Relaxed surfaces of Cd7ZnTe8 (F-43m)

Miller indices refer to the conventional cell with roughly a = 13.1 Å. A slab's termination, or an adsorbate's site, needn't be the most stable one. Unless it was free, the lattice is the bulk crystal's, which may come from another functional.

A (110) slab (21 Cd, 24 Te and 3 Zn atoms), relaxed in r2SCAN+rVV10 with the first 16 atoms held:
48
Lattice="9.1386 0 0 0 12.9239 0 0 0 25.9011" pbc="T T F"
Te 4.569 1.546 11.759
Cd 2.271 9.693 11.843
Cd 6.868 9.693 11.843
Te 0 1.616 11.856
Cd 2.298 3.231 11.871
Cd 6.84 3.231 11.871
Te 4.569 8.078 11.858
Te 0 8.008 11.955
Cd 0 0 14.142
Cd 4.569 0.019 14.142
Te 2.187 4.916 14.142
Te 6.952 4.916 14.142
Cd 4.569 6.443 14.142
Zn 0 6.462 14.142
Te 2.286 11.307 14.142
Te 6.853 11.307 14.142
Te 0 1.438 6.985
Te 4.569 7.963 7.004
Te 0 8.017 7.101
Te 4.569 1.278 7.244
Cd 2.284 2.706 7.88
Cd 6.854 2.706 7.88
Cd 2.32 9.312 7.861
Cd 6.819 9.312 7.861
Cd 0 0.092 9.446
Cd 4.569 6.568 9.438
Zn 4.569 0.037 9.543
Cd 0 6.558 9.494
Te 2.29 4.886 9.581
Te 6.849 4.886 9.581
Te 2.368 11.438 9.634
Te 6.77 11.438 9.634
Te 0 8.052 16.278
Te 4.569 1.638 16.449
Te 0 1.695 16.385
Te 4.569 8.092 16.423
Cd 2.288 3.35 16.544
Cd 6.851 3.35 16.544
Cd 2.28 9.752 16.519
Cd 6.859 9.752 16.519
Zn 4.569 12.5 18.039
Cd 0 5.998 18.142
Cd 0 12.482 18.143
Cd 4.569 5.989 18.214
Te 2.412 11.293 18.861
Te 6.727 11.293 18.861
Te 2.273 4.687 19.01
Te 6.866 4.687 19.01

A (100) slab (14 Cd, 16 Te and 2 Zn atoms), relaxed in r2SCAN+rVV10:
32
Lattice="9.1386 0 0 0 9.1386 0 0 0 27.3039" pbc="T T F"
Te 0.324 2.284 8.609
Te 8.814 6.854 8.609
Cd 6.835 2.359 8.684
Cd 2.304 6.78 8.684
Te 4.218 2.419 8.918
Te 4.921 6.72 8.918
Cd 0 0 10.306
Cd 0 4.569 10.319
Cd 4.569 0 10.447
Zn 4.569 4.569 10.499
Te 6.897 0.061 12.042
Te 6.806 4.499 11.968
Te 2.333 4.639 11.968
Te 2.241 9.077 12.042
Cd 2.263 2.31 13.551
Cd 6.876 6.828 13.551
Cd 6.88 2.307 13.753
Cd 2.259 6.832 13.753
Te 0.07 2.237 15.336
Te 4.508 2.328 15.262
Te 4.63 6.811 15.262
Te 9.068 6.902 15.336
Zn 0 0 16.805
Cd 4.569 0 16.857
Cd 0 4.569 16.985
Cd 4.569 4.569 16.998
Te 6.988 0.352 18.386
Te 2.15 8.787 18.386
Cd 2.211 2.265 18.62
Cd 6.928 6.873 18.62
Te 6.854 4.245 18.695
Te 2.285 4.893 18.695

A (110) slab (21 Cd, 24 Te and 3 Zn atoms), relaxed in r2SCAN+rVV10:
48
Lattice="9.1386 0 0 0 12.9239 0 0 0 28.2836" pbc="T T F"
Te 4.569 7.987 7.016
Te 0 8.07 7.182
Cd 2.34 9.219 7.953
Cd 6.799 9.219 7.953
Te 2.273 4.699 9.221
Te 6.865 4.699 9.221
Cd 4.569 6.286 9.336
Cd 0 6.32 9.455
Te 2.393 11.496 9.616
Te 6.746 11.496 9.616
Cd 0 12.768 10.224
Zn 4.569 12.732 10.326
Cd 2.298 3.609 11.723
Cd 6.841 3.609 11.723
Te 4.569 8.058 11.691
Te 4.569 1.807 11.889
Te 0 8.009 11.865
Cd 2.279 9.657 11.903
Cd 6.86 9.657 11.903
Te 0 1.902 11.973
Cd 0 0.122 14.142
Cd 4.569 0.122 14.142
Te 2.199 5.083 14.142
Te 6.939 5.083 14.142
Zn 0 6.62 14.142
Cd 4.569 6.656 14.142
Te 2.284 11.375 14.142
Te 6.854 11.375 14.142
Te 0 1.902 16.31
Te 4.569 1.807 16.395
Te 0 8.009 16.418
Cd 2.279 9.657 16.38
Cd 6.86 9.657 16.38
Cd 2.298 3.609 16.561
Cd 6.841 3.609 16.561
Te 4.569 8.058 16.592
Zn 4.569 12.732 17.958
Cd 0 12.768 18.059
Te 2.393 11.496 18.667
Te 6.746 11.496 18.667
Cd 0 6.32 18.828
Cd 4.569 6.286 18.948
Te 2.273 4.699 19.062
Te 6.865 4.699 19.062
Cd 2.34 9.219 20.33
Cd 6.799 9.219 20.33
Te 0 8.07 21.101
Te 4.569 7.987 21.267

A (331) slab (28 Cd, 32 Te and 4 Zn atoms), relaxed in r2SCAN+rVV10 with the first 25 atoms held:
64
Lattice="9.1386 0 0 4.5693 19.9171 0 0 0 25.1414" pbc="T T F"
Te 2.187 6.881 10.523
Te 6.952 6.881 10.523
Te 9.139 16.773 10.54
Te 4.569 16.727 10.65
Cd 4.569 2.115 11.646
Cd 9.139 2.097 11.651
Cd 6.868 12.058 11.664
Cd 11.41 12.058 11.664
Te 9.139 10.393 11.942
Te 2.286 0.523 12.022
Te 6.853 0.523 12.022
Te 4.569 10.483 12.02
Cd 2.298 5.762 13.12
Cd 6.84 5.762 13.12
Zn 4.569 15.724 13.133
Cd 9.139 15.705 13.138
Te 9.139 4.194 13.505
Te 6.756 14.219 13.488
Te 11.521 14.219 13.488
Te 4.569 4.148 13.615
Cd 4.569 9.434 14.616
Cd 9.139 9.453 14.611
Cd 6.84 19.396 14.629
Cd 11.437 19.396 14.629
Te 4.569 17.731 14.907
Te 4.569 8.93 7.291
Te 6.99 19.119 7.372
Te 11.287 19.119 7.372
Te 9.139 8.872 7.544
Cd 9.139 0.446 7.791
Cd 6.847 10.333 7.842
Cd 11.431 10.333 7.842
Zn 4.569 0.534 7.873
Te 4.569 2.977 8.818
Te 9.139 3.023 8.84
Te 6.855 12.933 8.818
Te 11.422 12.933 8.818
Cd 2.29 4.471 9.309
Cd 6.848 4.471 9.309
Cd 9.139 14.388 9.306
Cd 4.569 14.355 9.377
Cd 4.569 8.416 10.107
Cd 6.837 18.384 10.122
Cd 11.44 18.384 10.122
Zn 9.139 8.421 10.153
Te 2.28 7.844 14.932
Te 6.859 7.844 14.932
Te 9.139 17.801 14.928
Zn 4.569 2.861 16.145
Cd 9.139 2.923 16.228
Cd 6.815 12.924 16.206
Cd 11.462 12.924 16.206
Te 2.38 1.467 16.523
Te 6.759 1.467 16.523
Te 9.139 11.421 16.512
Te 4.569 11.333 16.608
Cd 2.281 6.004 17.041
Cd 6.858 6.004 17.041
Cd 4.569 16.022 17.124
Cd 9.139 16.046 17.103
Te 4.569 4.805 17.942
Te 9.139 5.009 18.163
Te 6.861 14.977 18.168
Te 11.416 14.977 18.168

A (210) slab (28 Cd, 32 Te and 4 Zn atoms), relaxed in r2SCAN+rVV10 with the first 20 atoms held:
64
Lattice="12.9239 0 0 -6.462 14.4494 0 0 0 25.9378" pbc="T T F"
Te 4.916 9.361 11.432
Te 1.616 2.169 11.524
Te -1.616 9.392 11.526
Te 8.008 2.075 11.555
Cd 0 0 12.247
Zn 6.462 0 12.247
Cd 9.693 7.207 12.238
Cd 3.231 7.242 12.256
Te 1.546 12.375 12.938
Te 4.846 5.057 12.968
Te -4.846 12.281 12.97
Te -1.546 5.088 13.062
Cd 3.231 2.881 13.709
Cd 9.693 2.899 13.675
Cd 0.019 10.115 13.692
Cd 6.443 10.115 13.692
Te 4.916 0.692 14.321
Te 11.307 0.723 14.416
Te 1.546 7.854 14.445
Te 8.078 7.948 14.414
Te 7.95 0.959 6.85
Te 4.969 8.298 7.116
Te 5.068 3.646 8.302
Te 1.843 10.869 8.32
Cd 0.612 13.356 8.327
Te -1.389 3.484 8.413
Cd 3.921 6.178 8.385
Te -4.617 10.562 8.462
Cd 9.623 5.205 8.933
Cd 9.408 1.617 9.011
Cd 6.34 12.237 8.957
Zn 6.36 8.818 9.136
Cd 3.77 1.797 9.805
Cd 0.506 9.021 9.78
Te 1.62 6.482 10.038
Te 7.815 6.67 10.192
Te -1.52 13.736 10.198
Te 4.637 13.877 10.152
Cd 6.363 4.224 10.712
Cd 3.142 11.482 10.73
Cd -3.29 11.55 10.746
Cd -0.084 4.32 10.777
Zn -0.083 5.75 15.174
Cd 6.425 5.829 15.19
Cd -3.296 13.012 15.206
Cd 3.174 13.055 15.163
Te 1.275 3.444 15.716
Te -1.843 10.586 15.769
Te 8.197 3.759 15.949
Te 4.938 10.97 15.951
Cd 7.029 1.28 16.059
Cd 3.736 8.495 16.078
Cd 3.133 4.968 16.855
Cd -3.427 8.228 16.915
Cd -0.015 12.157 16.877
Cd -0.264 0.952 16.957
Te -1.254 6.502 17.362
Zn 7.175 11.207 17.532
Te -4.696 13.561 17.528
Te 5.081 6.621 17.605
Te 1.89 13.861 17.614
Cd 10.559 4.004 17.684
Te 7.754 9.13 18.793
Te 11.063 1.742 19.001
